Relaxed structures: P21/c Ba2TiO4(001) on Fm-3m BaO(100)

2 cells of Ba2TiO4(001) on 6 of BaO(100), with [010] along [011]; the film is strained by +1.9% and −4.0% in the plane and +1.3% along its normal. The learned potential PET-MAD placed the film on the substrate, for up to three pairs of terminations. DFT then relaxed up to 6 Å on each side of the interface, with the rest of the substrate held and the rest of the film rigid, and the same atoms of each slab alone.

The interface (74 Ba, 106 O and 16 Ti atoms), relaxed in r2SCAN+rVV10:
196
Lattice="7.8013 0 0 0 11.702 0 0 0 53.76" pbc="T T F"
Ba -0.001 3.9 7.436
Ba 3.9 3.9 7.436
Ba -0.001 7.8 7.436
Ba 3.9 7.8 7.436
Ba -0.001 11.701 7.436
Ba 3.9 11.701 7.436
O 1.946 1.942 7.574
O 5.846 1.942 7.574
O 1.946 5.843 7.574
O 5.846 5.843 7.574
O 1.946 9.743 7.574
O 5.846 9.743 7.574
O 3.893 0.004 10.107
O 7.794 0.004 10.107
O 3.893 3.905 10.107
O 7.794 3.905 10.107
O 3.893 7.806 10.107
O 7.794 7.806 10.107
Ba 1.953 1.954 10.165
Ba 5.854 1.954 10.165
Ba 1.953 5.855 10.165
Ba 5.854 5.855 10.165
Ba 1.953 9.755 10.165
Ba 5.854 9.755 10.165
Ba 0 0 12.946
Ba 3.901 0 12.946
O 1.95 1.95 12.946
O 5.851 1.95 12.946
Ba 0 3.901 12.946
Ba 3.901 3.901 12.946
O 1.95 5.851 12.946
O 5.851 5.851 12.946
Ba 0 7.801 12.946
Ba 3.901 7.801 12.946
O 1.95 9.752 12.946
O 5.851 9.752 12.946
O 0 0 15.704
O 3.901 0 15.704
Ba 1.95 1.95 15.704
Ba 5.851 1.95 15.704
O 0 3.901 15.704
O 3.901 3.901 15.704
Ba 1.95 5.851 15.704
Ba 5.851 5.851 15.704
O 0 7.801 15.704
O 3.901 7.801 15.704
Ba 1.95 9.752 15.704
Ba 5.851 9.752 15.704
Ba 0 0 18.462
Ba 3.901 0 18.462
O 1.95 1.95 18.462
O 5.851 1.95 18.462
Ba 0 3.901 18.462
Ba 3.901 3.901 18.462
O 1.95 5.851 18.462
O 5.851 5.851 18.462
Ba 0 7.801 18.462
Ba 3.901 7.801 18.462
O 1.95 9.752 18.462
O 5.851 9.752 18.462
Ba 1.989 1.921 21.248
Ba 2.015 5.839 21.174
Ba 5.758 5.85 21.228
O 0.04 7.78 21.213
O 3.857 7.797 21.248
Ba 2.012 9.791 21.202
O 3.961 0.003 21.292
Ba 5.8 1.954 21.288
O 0.033 3.942 21.264
O 3.859 3.888 21.25
Ba 5.806 9.744 21.276
O 7.744 11.695 21.301
Ba 0.108 7.777 23.711
O 1.88 1.913 23.849
Ba 0.015 4.032 23.772
O 5.927 6.006 23.782
O 1.944 9.873 23.777
Ba 0.007 11.688 23.9
O 5.932 2.063 23.992
O 5.972 9.661 24.002
O 1.935 5.852 24.098
Ba 3.748 3.827 24.245
Ba 3.838 7.76 24.171
Ba 3.843 11.646 24.23
Ba 6.459 2.548 26.5
Ba 6.31 8.834 26.503
O 4.513 4.213 26.762
O 4.096 10.18 26.799
O 4.068 1.319 26.902
O 4.099 7.22 26.851
O 6.675 11.62 27.321
Ba 1.547 5.995 27.4
Ti 4.973 5.783 27.522
O 0.939 8.983 27.533
O 1.016 3.423 27.623
O 6.75 6.136 27.608
Ti 4.844 11.576 27.615
Ba 1.58 11.586 27.703
Ba 3.847 2.9 29.139
O 6.472 2.615 29.21
O 4.223 5.645 29.197
Ba 3.814 8.661 29.228
Ti 0.444 3.016 29.29
Ti 0.429 8.812 29.256
O 4.203 11.462 29.32
O 6.427 8.763 29.362
O 1.347 1.512 29.775
O 1.279 7.322 29.847
O 1.056 10.266 30.143
Ba 6.581 0.191 30.532
O 0.809 4.323 30.487
Ba 6.578 6.09 30.516
Ba 2.676 0.05 31.643
Ba 2.676 5.901 31.643
O 4.726 1.761 31.689
O 4.726 7.612 31.689
O 5.217 4.612 32.272
O 5.217 10.463 32.272
Ti 4.395 3.101 32.846
Ti 4.395 8.952 32.846
Ba 0.026 3.282 32.894
Ba 0.026 9.133 32.894
O 0.226 0.637 32.963
O 2.612 3.31 32.991
O 0.226 6.488 32.963
O 2.612 9.161 32.991
O 2.777 0.14 34.466
O 5.162 2.822 34.495
O 2.777 5.991 34.466
O 5.162 8.673 34.495
Ba 5.367 0.174 34.56
Ti 0.995 0.355 34.609
Ba 5.367 6.025 34.56
Ti 0.995 6.206 34.609
O 0.168 4.697 35.184
O 0.168 10.548 35.184
O 0.664 1.696 35.766
Ba 2.714 3.408 35.812
O 0.664 7.547 35.766
Ba 2.714 9.259 35.812
Ba 6.619 3.237 36.948
Ba 6.619 9.089 36.948
O 4.488 4.94 37.047
O 4.488 10.791 37.047
O 4.13 1.959 37.558
O 4.13 7.81 37.558
Ti 4.898 0.445 38.165
Ba 1.472 0.648 38.231
Ti 4.898 6.296 38.165
Ba 1.472 6.499 38.231
O 6.681 0.695 38.285
O 1.257 3.867 38.254
O 6.681 6.546 38.285
O 1.257 9.718 38.254
O 4.136 0.186 39.819
Ba 3.917 3.413 39.842
O 6.511 3.354 39.785
O 4.136 6.037 39.819
O 6.511 9.204 39.785
Ba 3.917 9.264 39.842
Ti 0.492 3.615 39.906
Ti 0.492 9.466 39.906
O 1.255 2.104 40.521
O 1.255 7.955 40.521
O 0.9 4.974 41.023
O 0.9 10.825 41.023
Ba 6.571 0.823 41.124
Ba 6.571 6.674 41.124
Ba 2.668 0.642 42.235
Ba 2.668 6.493 42.235
O 4.767 2.384 42.448
O 4.767 8.235 42.448
O 5.134 5.257 42.998
O 5.134 11.108 42.998
O 0.325 1.107 43.442
O 0.325 6.958 43.442
Ti 4.271 3.747 43.541
Ti 4.271 9.598 43.541
Ba 7.674 3.86 43.576
O 2.475 3.994 43.614
Ba 7.674 9.711 43.576
O 2.475 9.845 43.614
Ba 5.45 0.86 45.202
Ti 1.001 0.988 45.155
O 4.804 3.451 45.236
Ba 5.45 6.711 45.202
Ti 1.001 6.839 45.155
O 4.804 9.302 45.236
O 2.82 0.741 45.379
O 2.82 6.592 45.379
O 0.147 5.403 45.788
O 0.147 11.254 45.788
O 0.405 2.506 45.865
O 0.405 8.357 45.865
Ba 2.366 3.997 46.302
Ba 2.366 9.848 46.302

The strained slab of P21/c Ba2TiO4(001) alone (32 Ba, 64 O and 16 Ti atoms), relaxed in r2SCAN+rVV10:
112
Lattice="7.8013 0 0 0 11.702 0 0 0 33.6" pbc="T T F"
Ba 6.255 2.704 6.899
Ba 6.255 8.555 6.899
O 4.288 4.201 7.289
O 4.289 10.052 7.289
O 4.029 1.307 7.404
O 4.029 7.158 7.404
O 6.688 0.111 7.847
O 6.688 5.961 7.847
O 0.884 3.214 7.942
O 0.884 9.067 7.942
Ti 4.869 5.711 8.032
Ti 4.869 11.562 8.032
Ba 1.532 5.822 8.072
Ba 1.533 11.675 8.071
O 6.364 2.736 9.588
Ba 3.756 2.843 9.611
Ti 0.359 2.971 9.644
O 6.365 8.586 9.588
Ba 3.757 8.694 9.611
Ti 0.359 8.823 9.644
O 4.182 5.583 9.742
O 4.181 11.434 9.742
O 1.218 1.481 10.238
O 1.218 7.332 10.237
O 0.878 4.381 10.665
O 0.876 10.231 10.667
Ba 6.538 0.219 10.946
Ba 6.538 6.07 10.945
Ba 2.655 0.047 12.064
O 4.704 1.758 12.11
Ba 2.655 5.898 12.064
O 4.704 7.609 12.11
O 5.196 4.609 12.693
O 5.196 10.46 12.693
Ti 4.374 3.098 13.267
Ba 0.005 3.278 13.315
Ti 4.374 8.948 13.267
Ba 0.005 9.129 13.315
O 0.204 0.634 13.384
O 2.591 3.306 13.412
O 0.204 6.485 13.384
O 2.591 9.157 13.412
O 2.756 0.136 14.887
O 5.141 2.819 14.916
O 2.756 5.987 14.887
O 5.141 8.67 14.916
Ba 5.345 0.171 14.981
Ti 0.974 0.351 15.03
Ba 5.345 6.022 14.981
Ti 0.974 6.202 15.03
O 0.147 4.693 15.605
O 0.147 10.544 15.605
O 0.643 1.692 16.187
Ba 2.693 3.404 16.233
O 0.643 7.543 16.187
Ba 2.693 9.255 16.233
Ba 6.597 3.234 17.369
Ba 6.597 9.085 17.369
O 4.466 4.936 17.468
O 4.466 10.787 17.468
O 4.109 1.955 17.979
O 4.109 7.806 17.979
Ti 4.877 0.441 18.586
Ti 4.877 6.292 18.586
Ba 1.45 0.644 18.652
O 6.66 0.691 18.706
O 1.236 3.863 18.675
Ba 1.45 6.495 18.652
O 6.66 6.542 18.706
O 1.236 9.714 18.675
O 4.115 0.183 20.24
O 6.49 3.35 20.206
O 4.115 6.034 20.24
O 6.49 9.201 20.206
Ba 3.896 3.409 20.263
Ti 0.47 3.612 20.327
Ba 3.896 9.26 20.263
Ti 0.47 9.463 20.327
O 1.234 2.101 20.942
O 1.234 7.952 20.942
O 0.878 4.97 21.444
O 0.878 10.821 21.444
Ba 6.55 0.82 21.545
Ba 6.55 6.671 21.545
Ba 2.646 0.638 22.657
Ba 2.646 6.489 22.657
O 4.746 2.38 22.869
O 4.746 8.231 22.869
O 5.113 5.253 23.419
O 5.113 11.104 23.419
O 0.304 1.104 23.863
O 0.304 6.955 23.863
Ti 4.25 3.743 23.962
Ba 7.653 3.856 23.998
O 2.453 3.991 24.035
Ti 4.25 9.594 23.962
Ba 7.653 9.707 23.998
O 2.453 9.842 24.035
Ba 5.429 0.857 25.623
Ti 0.98 0.985 25.576
Ba 5.429 6.707 25.623
Ti 0.98 6.835 25.576
O 4.783 3.447 25.657
O 4.783 9.298 25.657
O 2.798 0.737 25.8
O 2.798 6.588 25.8
O 0.126 5.4 26.21
O 0.126 11.251 26.21
O 0.384 2.502 26.287
O 0.384 8.353 26.287
Ba 2.345 3.993 26.723
Ba 2.345 9.844 26.723
